Relaxed surfaces of Na2PdP (Cmcm)

Miller indices refer to the conventional cell with roughly a = 8.6 Å, b = 6.8 Å, c = 5.5 Å. A slab's termination, or an adsorbate's site, needn't be the most stable one. Unless it was free, the lattice is the bulk crystal's, which may come from another functional.

A (100) slab (12 Na, 6 P and 6 Pd atoms), relaxed in PBEsol:
24
Lattice="5.4642 0 0 0 6.7531 0 0 0 26.5678" pbc="T T F"
Na 4.098 2.152 7.558
Na 1.366 4.601 7.558
P 1.366 1.808 8.726
P 4.098 4.945 8.726
Pd 0 0 9.105
Pd 2.732 0 9.105
Na 4.098 2.405 10.531
Na 1.366 4.348 10.531
Na 1.366 1.001 11.743
Na 4.098 5.752 11.743
P 4.098 1.52 13.284
Pd 0 3.377 13.284
Pd 2.732 3.377 13.284
P 1.366 5.233 13.284
Na 1.366 1.001 14.825
Na 4.098 5.752 14.825
Na 4.098 2.405 16.037
Na 1.366 4.348 16.037
Pd 0 0 17.463
Pd 2.732 0 17.463
P 1.366 1.808 17.842
P 4.098 4.945 17.842
Na 4.098 2.152 19.01
Na 1.366 4.601 19.01

A (110) slab (12 Na, 6 P and 6 Pd atoms), relaxed in PBEsol:
24
Lattice="5.4959 0 0 0 5.4642 0 0 0 30.5034" pbc="T T F"
Na 0.08 1.366 7.68
P 2.845 1.366 8.568
Na 1.657 4.098 9.034
Pd 4.165 2.744 9.856
Pd 4.165 5.453 9.856
Na 1.251 1.366 10.926
P 5.258 4.098 11.371
Na 2.542 4.098 12.456
Na 4.355 1.366 12.734
P 1.639 1.366 13.807
Na 0.128 4.098 14.312
Pd 2.802 0 15.252
Pd 2.802 2.732 15.252
Na 5.475 1.366 16.192
P 3.965 4.098 16.697
Na 1.249 4.098 17.769
Na 3.062 1.366 18.048
P 0.346 1.366 19.133
Na 4.353 4.098 19.577
Pd 1.439 0.012 20.647
Pd 1.439 2.721 20.647
Na 3.947 1.366 21.47
P 2.759 4.098 21.936
Na 0.027 4.098 22.824

A (310) slab (16 Na, 8 P and 8 Pd atoms), relaxed in PBEsol:
32
Lattice="5.4642 0 0 0 11.0187 0 0 0 24.2532" pbc="T T F"
Na 1.366 2.411 7.609
P 1.366 6.497 7.577
Na 1.366 9.231 8.041
Pd 0.01 4.892 8.415
Pd 2.722 4.892 8.415
P 4.098 3.098 8.628
Na 4.098 7.409 8.587
Na 4.098 0.337 8.671
P 1.366 0.376 9.826
Na 1.366 6.819 10.47
Na 1.366 3.232 10.55
Pd 0.008 9.696 10.707
Pd 2.724 9.696 10.707
Na 4.098 4.971 11.131
Na 4.098 1.461 11.397
P 4.098 7.995 11.434
P 1.366 5.039 12.819
Na 1.366 0.555 12.856
Na 1.366 8.063 13.122
Pd 2.74 3.338 13.547
Pd 5.457 3.338 13.547
Na 4.098 9.803 13.703
Na 4.098 6.215 13.783
P 4.098 1.64 14.428
Na 1.366 1.678 15.583
P 1.366 9.936 15.625
Na 1.366 5.625 15.666
Pd 2.742 8.142 15.838
Pd 5.454 8.142 15.838
Na 4.098 3.804 16.212
Na 4.098 10.624 16.644
P 4.098 6.537 16.676
